Relaxed structures from a DFT study of AlH3(N(CH3)3) adsorbed on Co(0001)

They can include metastable forms and reference structures, such as a clean host or a free molecule. Learned potentials proposed many of the starting structures, and made any amorphous part.

A slab (AlC3Co64H12N, net moment 102.6 μB), relaxed in rev-vdW-DF2 with the first 32 atoms held:
81
Lattice="9.913 0 0 -4.9565 8.5849 0 0 0 25" pbc="T T F"
Co 0 1.431 6
Co 2.478 1.431 6
Co 4.957 1.431 6
Co 7.435 1.431 6
Co -1.239 3.577 6
Co 1.239 3.577 6
Co 3.717 3.577 6
Co 6.196 3.577 6
Co -2.478 5.723 6
Co 0 5.723 6
Co 2.478 5.723 6
Co 4.957 5.723 6
Co -3.717 7.87 6
Co -1.239 7.87 6
Co 1.239 7.87 6
Co 3.717 7.87 6
Co 1.239 0.715 8.001
Co 3.717 0.715 8.001
Co 6.196 0.715 8.001
Co 8.674 0.715 8.001
Co 0 2.862 8.001
Co 2.478 2.862 8.001
Co 4.957 2.862 8.001
Co 7.435 2.862 8.001
Co -1.239 5.008 8.001
Co 1.239 5.008 8.001
Co 3.717 5.008 8.001
Co 6.196 5.008 8.001
Co -2.478 7.154 8.001
Co 0 7.154 8.001
Co 2.478 7.154 8.001
Co 4.957 7.154 8.001
Co 0.005 1.428 10.042
Co 2.482 1.426 10.036
Co 4.959 1.429 10.04
Co 7.439 1.427 10.038
Co -1.238 3.577 10.027
Co 1.243 3.575 10.035
Co 3.723 3.576 10.036
Co 6.204 3.579 10.028
Co 0 5.722 10.027
Co 2.483 5.72 10.042
Co 4.966 5.722 10.03
Co -3.711 7.861 10.031
Co -1.237 7.861 10.03
Co 1.244 7.867 10.038
Co 3.721 7.867 10.04
Co -2.475 5.721 10.082
Co 1.229 0.734 11.98
Co 3.731 0.732 11.977
Co 6.199 0.713 11.983
Co 8.674 0.713 11.986
Co 0.013 2.84 11.979
Co 4.948 2.841 11.977
Co 7.437 2.841 11.962
Co 2.481 2.86 11.977
Co -1.143 4.952 12.022
Co 1.264 5.007 11.979
Co 3.696 5.007 11.98
Co 6.103 4.95 12.026
Co 0.019 7.162 11.963
Co 2.48 7.155 11.986
Co 4.942 7.162 11.963
Co -2.475 7.261 12.031
H -0.895 4.812 13.593
H 5.863 4.804 13.599
H -2.464 7.529 13.61
Al -2.475 5.714 13.739
N -2.473 5.688 15.744
H -1.586 3.764 15.81
H 6.542 3.769 15.81
H -0.364 5.867 15.84
H 5.331 5.878 15.838
H -3.686 7.422 15.859
H -1.252 7.416 15.86
C 7.436 4.273 16.201
C -1.252 6.382 16.23
C 6.221 6.389 16.229
H 7.436 4.237 17.304
H -1.233 6.379 17.333
H 6.202 6.385 17.332

A slab (AlC3Co64H12N, net moment 102.7 μB), relaxed in rev-vdW-DF2 with the first 32 atoms held:
81
Lattice="9.913 0 0 -4.9565 8.5849 0 0 0 25" pbc="T T F"
Co 0 1.431 6
Co 2.478 1.431 6
Co 4.957 1.431 6
Co 7.435 1.431 6
Co -1.239 3.577 6
Co 1.239 3.577 6
Co 3.717 3.577 6
Co 6.196 3.577 6
Co -2.478 5.723 6
Co 0 5.723 6
Co 2.478 5.723 6
Co 4.957 5.723 6
Co -3.717 7.87 6
Co -1.239 7.87 6
Co 1.239 7.87 6
Co 3.717 7.87 6
Co 1.239 0.715 8.001
Co 3.717 0.715 8.001
Co 6.196 0.715 8.001
Co 8.674 0.715 8.001
Co 0 2.862 8.001
Co 2.478 2.862 8.001
Co 4.957 2.862 8.001
Co 7.435 2.862 8.001
Co -1.239 5.008 8.001
Co 1.239 5.008 8.001
Co 3.717 5.008 8.001
Co 6.196 5.008 8.001
Co -2.478 7.154 8.001
Co 0 7.154 8.001
Co 2.478 7.154 8.001
Co 4.957 7.154 8.001
Co 4.961 1.428 10.037
Co 7.441 1.428 10.039
Co -1.235 3.575 10.02
Co 3.723 3.575 10.019
Co 6.2 3.575 10.041
Co -2.474 5.721 10.04
Co 0.005 5.719 10.039
Co 2.481 5.719 10.038
Co 4.961 5.721 10.039
Co -3.712 7.868 10.021
Co -1.235 7.868 10.038
Co 1.244 7.867 10.038
Co 3.722 7.87 10.038
Co 0.016 1.434 10.055
Co 2.472 1.434 10.054
Co 1.244 3.562 10.053
Co 1.24 0.617 12.025
Co 3.74 0.703 11.974
Co 6.198 0.711 11.983
Co 8.656 0.703 11.976
Co -0.081 2.909 12.017
Co 2.565 2.911 12.018
Co 4.981 2.859 11.977
Co 7.416 2.859 11.978
Co -1.246 5.026 11.977
Co 1.241 5.029 11.976
Co 3.729 5.026 11.975
Co 6.198 5.007 11.981
Co -2.463 7.135 11.978
Co 4.947 7.136 11.975
Co 0.006 7.154 11.983
Co 2.479 7.154 11.981
H 1.24 0.348 13.613
H -0.33 3.044 13.594
H 2.817 3.051 13.596
Al 1.245 2.152 13.752
H -0.866 2.004 15.849
N 1.242 2.193 15.755
H 0.345 4.114 15.803
H 2.13 4.118 15.804
H 0.029 0.46 15.884
H 2.463 0.466 15.885
H 3.352 2.014 15.852
C 0.023 1.497 16.245
C 2.464 1.503 16.247
C 1.239 3.613 16.2
H 0.003 1.51 17.348
H 2.482 1.516 17.349
H 1.238 3.659 17.301
